Relaxed structures: P63/mmc V2AlC(0001) on Fm-3m Cu(111)

7 cells of V2AlC(0001) on 9 of Cu(111), with [41-50] along [10-1]; the film is strained by −0.6% and −0.6% in the plane and +0.4% along its normal. The learned potential PET-MAD placed the film on the substrate, for up to three pairs of terminations. DFT then relaxed up to 6 Å on each side of the interface, with the rest of the substrate held and the rest of the film rigid, and the same atoms of each slab alone.

The interface (14 Al, 14 C, 54 Cu and 28 V atoms), relaxed in r2SCAN+rVV10:
110
Lattice="7.5718 0 0 -3.7859 6.5574 0 0 0 38.4" pbc="T T F"
Cu 1.262 0.724 7.484
Cu 3.786 0.724 7.484
Cu 6.31 0.724 7.484
Cu 0.001 2.909 7.484
Cu 2.524 2.909 7.484
Cu 5.048 2.909 7.484
Cu -1.261 5.095 7.484
Cu 1.262 5.095 7.484
Cu 3.786 5.095 7.484
Cu 0 1.452 9.512
Cu 2.524 1.452 9.512
Cu 5.048 1.452 9.512
Cu -1.262 3.638 9.512
Cu 1.262 3.638 9.512
Cu 3.786 3.638 9.512
Cu -2.524 5.824 9.512
Cu 0 5.824 9.512
Cu 2.524 5.824 9.512
Cu 0.005 0.002 11.544
Cu 2.529 0.002 11.544
Cu 5.053 0.002 11.544
Cu -1.257 2.188 11.544
Cu 1.267 2.188 11.544
Cu 3.791 2.188 11.544
Cu -2.519 4.374 11.544
Cu 0.005 4.374 11.544
Cu 2.529 4.374 11.544
Cu 1.284 0.726 13.595
Cu 3.788 0.724 13.589
Cu 6.32 0.731 13.587
Cu 0.011 2.911 13.598
Cu 2.533 2.92 13.603
Cu 5.051 2.925 13.586
Cu -1.265 5.093 13.598
Cu 1.262 5.1 13.602
Cu 3.789 5.12 13.597
Cu 0.049 1.426 15.628
Cu 5.043 1.468 15.588
Cu 3.794 3.709 15.634
Cu -0.044 5.811 15.647
Cu 2.548 1.48 15.668
Cu -1.245 3.621 15.656
Cu 1.269 3.643 15.666
Cu -2.519 5.834 15.683
Cu 2.491 5.845 15.663
Cu 6.372 2.02 17.616
Cu 3.889 2.358 17.647
Cu 4.864 0.063 17.656
Cu 2.456 0.105 17.769
Cu 1.273 2.192 17.762
Cu 0.037 4.348 17.762
Cu -2.36 4.386 17.753
Cu 2.502 4.389 17.761
Cu 3.728 6.437 17.755
V 0.782 0.782 19.914
V 3.419 1.657 19.903
V -1.41 2.713 19.901
V 1.305 3.584 19.946
V 3.986 4.522 19.912
V -0.859 5.444 19.916
V 1.905 6.359 19.907
C 4.031 0.134 20.995
C 6.712 1.103 20.984
C 1.847 2.022 21.039
C 4.533 2.943 20.987
C -0.314 3.895 21.04
C 2.388 4.825 21.05
C -2.483 5.765 21.007
V 5.096 1.394 22.131
V 2.396 0.449 22.155
V 0.218 2.323 22.156
V 2.941 3.26 22.157
V -1.95 4.201 22.152
V 0.763 5.15 22.16
V 3.475 6.091 22.154
Al 0.765 0.77 24.315
Al 3.469 1.707 24.315
Al -1.399 2.644 24.315
Al 1.305 3.58 24.315
Al 4.01 4.517 24.315
Al -0.858 5.454 24.315
Al 1.846 6.391 24.315
V 2.386 0.458 26.467
V 5.09 1.395 26.467
V 0.222 2.332 26.467
V 2.926 3.269 26.467
V -1.941 4.205 26.467
V 0.763 5.142 26.467
V 3.467 6.079 26.467
C 4.008 0.146 27.608
C 6.712 1.083 27.608
C 1.844 2.02 27.608
C 4.549 2.957 27.608
C -0.319 3.893 27.608
C 2.385 4.83 27.608
C -2.482 5.767 27.608
V 0.765 0.771 28.736
V 3.469 1.708 28.736
V -1.398 2.645 28.736
V 1.306 3.582 28.736
V 4.01 4.519 28.736
V -0.857 5.455 28.736
V 1.847 6.392 28.736
Al 2.388 0.464 30.945
Al 5.092 1.401 30.945
Al 0.224 2.338 30.945
Al 2.929 3.275 30.945
Al -1.939 4.211 30.945
Al 0.765 5.148 30.945
Al 3.469 6.085 30.945

The strained slab of P63/mmc V2AlC(0001) alone (14 Al, 14 C and 28 V atoms), relaxed in r2SCAN+rVV10:
56
Lattice="7.5718 0 0 -3.7859 6.5574 0 0 0 25.6" pbc="T T F"
V 0.764 0.771 7.293
V 3.468 1.707 7.293
V -1.399 2.644 7.293
V 1.305 3.581 7.293
V 4.009 4.518 7.293
V -0.858 5.455 7.293
V 1.846 6.391 7.293
C 4.008 0.147 8.346
C 6.712 1.083 8.346
C 1.844 2.02 8.346
C 4.548 2.957 8.346
C -0.319 3.894 8.346
C 2.385 4.83 8.346
C -2.482 5.767 8.346
V 2.384 0.46 9.503
V 5.088 1.397 9.503
V 0.22 2.333 9.503
V 2.925 3.27 9.503
V -1.943 4.207 9.503
V 0.761 5.144 9.503
V 3.465 6.08 9.503
Al 0.763 0.771 11.673
Al 3.467 1.708 11.673
Al -1.401 2.645 11.673
Al 1.304 3.581 11.673
Al 4.008 4.518 11.673
Al -0.86 5.455 11.673
Al 1.845 6.392 11.673
V 2.384 0.46 13.825
V 5.088 1.396 13.825
V 0.221 2.333 13.825
V 2.925 3.27 13.825
V -1.943 4.207 13.825
V 0.761 5.143 13.825
V 3.466 6.08 13.825
C 4.006 0.147 14.966
C 6.71 1.084 14.966
C 1.843 2.021 14.966
C 4.547 2.958 14.966
C -0.321 3.895 14.966
C 2.383 4.831 14.966
C -2.484 5.768 14.966
V 0.763 0.773 16.095
V 3.468 1.709 16.095
V -1.4 2.646 16.095
V 1.304 3.583 16.095
V 4.008 4.52 16.095
V -0.859 5.456 16.095
V 1.845 6.393 16.095
Al 2.386 0.465 18.303
Al 5.09 1.402 18.303
Al 0.223 2.339 18.303
Al 2.927 3.276 18.303
Al -1.941 4.212 18.303
Al 0.763 5.149 18.303
Al 3.468 6.086 18.303

The interface (14 Al, 14 C, 54 Cu and 28 V atoms), relaxed in r2SCAN+rVV10:
110
Lattice="7.5718 0 0 -3.7859 6.5574 0 0 0 38.4" pbc="T T F"
Cu 1.262 0.724 7.564
Cu 3.786 0.724 7.564
Cu 6.31 0.724 7.564
Cu 0.001 2.909 7.564
Cu 2.524 2.909 7.564
Cu 5.048 2.909 7.564
Cu -1.261 5.095 7.564
Cu 1.262 5.095 7.564
Cu 3.786 5.095 7.564
Cu 0 1.452 9.592
Cu 2.524 1.452 9.592
Cu 5.048 1.452 9.592
Cu -1.262 3.638 9.592
Cu 1.262 3.638 9.592
Cu 3.786 3.638 9.592
Cu -2.524 5.824 9.592
Cu 0 5.824 9.592
Cu 2.524 5.824 9.592
Cu 0.005 0.002 11.624
Cu 2.529 0.002 11.624
Cu 5.053 0.002 11.624
Cu -1.257 2.188 11.624
Cu 1.267 2.188 11.624
Cu 3.791 2.188 11.624
Cu -2.519 4.374 11.624
Cu 0.005 4.374 11.624
Cu 2.529 4.374 11.624
Cu 1.266 0.737 13.672
Cu 3.795 0.734 13.702
Cu 6.307 0.741 13.678
Cu 0.004 2.924 13.664
Cu 2.524 2.904 13.676
Cu 5.054 2.921 13.684
Cu -1.241 5.111 13.672
Cu 1.272 5.1 13.677
Cu 3.791 5.099 13.666
Cu -0.009 1.501 15.705
Cu 1.26 3.638 15.725
Cu 3.745 3.621 15.704
Cu -1.252 3.667 15.72
Cu -2.499 5.822 15.676
Cu 2.539 5.861 15.701
Cu 2.513 1.425 15.762
Cu 5.04 1.492 15.777
Cu 0.055 5.832 15.76
Cu 0.109 0.055 17.667
Cu 4.938 4.341 17.689
Cu 2.473 4.484 17.749
Cu -1.258 2.233 17.846
Cu 1.3 2.187 17.836
Cu -0.014 4.328 17.85
Cu -1.195 6.426 17.822
Cu 5.142 0.089 17.887
Cu 3.711 2.183 17.892
Al 2.245 0.926 19.958
Al 5.001 1.769 19.97
Al 0.095 2.738 19.956
Al 2.888 3.605 19.954
Al -1.978 4.665 19.954
Al 0.644 5.532 19.958
Al 3.275 6.424 19.956
V 5.514 0.229 22.1
V 0.646 1.168 22.083
V 3.367 2.102 22.101
V -1.51 3.043 22.089
V 1.201 3.978 22.084
V 3.905 4.913 22.08
V -0.963 5.868 22.091
C 3.902 0.544 23.233
C 6.604 1.481 23.218
C 1.737 2.415 23.215
C 4.444 3.356 23.221
C -0.423 4.293 23.212
C 2.283 5.224 23.216
C -2.59 6.165 23.213
V 2.277 0.855 24.356
V 4.987 1.794 24.358
V 0.118 2.729 24.353
V 2.822 3.666 24.354
V -2.044 4.604 24.352
V 0.66 5.535 24.357
V 3.364 6.474 24.353
Al 5.525 0.232 26.508
Al 0.657 1.169 26.508
Al 3.361 2.105 26.508
Al -1.506 3.042 26.508
Al 1.198 3.979 26.508
Al 3.902 4.916 26.508
Al -0.966 5.852 26.508
V 2.28 0.855 28.664
V 4.984 1.792 28.664
V 0.117 2.729 28.664
V 2.821 3.666 28.664
V -2.047 4.603 28.664
V 0.658 5.539 28.664
V 3.362 6.476 28.664
C 3.901 0.544 29.809
C 6.605 1.481 29.809
C 1.737 2.418 29.809
C 4.442 3.354 29.809
C -0.426 4.291 29.809
C 2.278 5.228 29.809
C -2.589 6.165 29.809
V 5.521 0.229 30.883
V 0.653 1.166 30.883
V 3.357 2.103 30.883
V -1.51 3.039 30.883
V 1.194 3.976 30.883
V 3.898 4.913 30.883
V -0.97 5.85 30.883

The strained slab of P63/mmc V2AlC(0001) alone (14 Al, 14 C and 28 V atoms), relaxed in r2SCAN+rVV10:
56
Lattice="7.5718 0 0 -3.7859 6.5574 0 0 0 25.6" pbc="T T F"
Al 2.278 0.859 7.362
Al 4.983 1.796 7.362
Al 0.115 2.732 7.362
Al 2.819 3.669 7.362
Al -2.048 4.606 7.362
Al 0.656 5.543 7.362
Al 3.36 6.479 7.362
V 5.52 0.234 9.512
V 0.653 1.171 9.512
V 3.357 2.108 9.512
V -1.511 3.045 9.512
V 1.193 3.981 9.512
V 3.898 4.918 9.512
V -0.97 5.855 9.512
C 3.899 0.547 10.644
C 6.604 1.484 10.644
C 1.736 2.42 10.644
C 4.44 3.357 10.644
C -0.427 4.294 10.644
C 2.277 5.231 10.644
C -2.591 6.167 10.644
V 2.279 0.859 11.778
V 4.983 1.795 11.778
V 0.115 2.732 11.778
V 2.819 3.669 11.778
V -2.048 4.606 11.778
V 0.656 5.543 11.778
V 3.36 6.479 11.778
Al 5.522 0.234 13.927
Al 0.655 1.171 13.927
Al 3.359 2.108 13.927
Al -1.508 3.045 13.927
Al 1.196 3.981 13.927
Al 3.9 4.918 13.927
Al -0.968 5.855 13.927
V 2.278 0.858 16.083
V 4.982 1.795 16.083
V 0.115 2.732 16.083
V 2.819 3.668 16.083
V -2.049 4.605 16.083
V 0.655 5.542 16.083
V 3.36 6.479 16.083
C 3.899 0.547 17.228
C 6.603 1.484 17.228
C 1.735 2.42 17.228
C 4.439 3.357 17.228
C -0.428 4.294 17.228
C 2.276 5.231 17.228
C -2.592 6.167 17.228
V 5.518 0.232 18.302
V 0.651 1.169 18.302
V 3.355 2.105 18.302
V -1.513 3.042 18.302
V 1.192 3.979 18.302
V 3.896 4.916 18.302
V -0.972 5.852 18.302
